Relaxed crystal structures

CoNiGe (P63/mmc), no spin, relaxed in r2SCAN:
{"group": "P6_3/mmc", "cell": {"a": 3.948, "c": 5.026}, "sites": [["Co", "2a", 0, 0, 0], ["Ni", "2d", "1/3", "2/3", 0.75], ["Ge", "2c", "1/3", "2/3", 0.25]]}

Co2Ni2Zn (I4/mmm), relaxed in PBEsol:
{"group": "I4/mmm", "cell": {"a": 2.514, "c": 17.124}, "sites": [["Zn", "2a", 0, 0, 0], ["Ni", "4e", 0, 0, 0.3956], ["Co", "4e", 0, 0, 0.202]]}

Co3Ni2Zn (P4/mmm), relaxed in r2SCAN:
{"group": "P4/mmm", "cell": {"a": 2.527, "c": 10.332}, "sites": [["Zn", "1a", 0, 0, 0], ["Ni", "2h", 0.5, 0.5, 0.1733], ["Co", "2g", 0, 0, 0.3364], ["Co", "1d", 0.5, 0.5, 0.5]]}
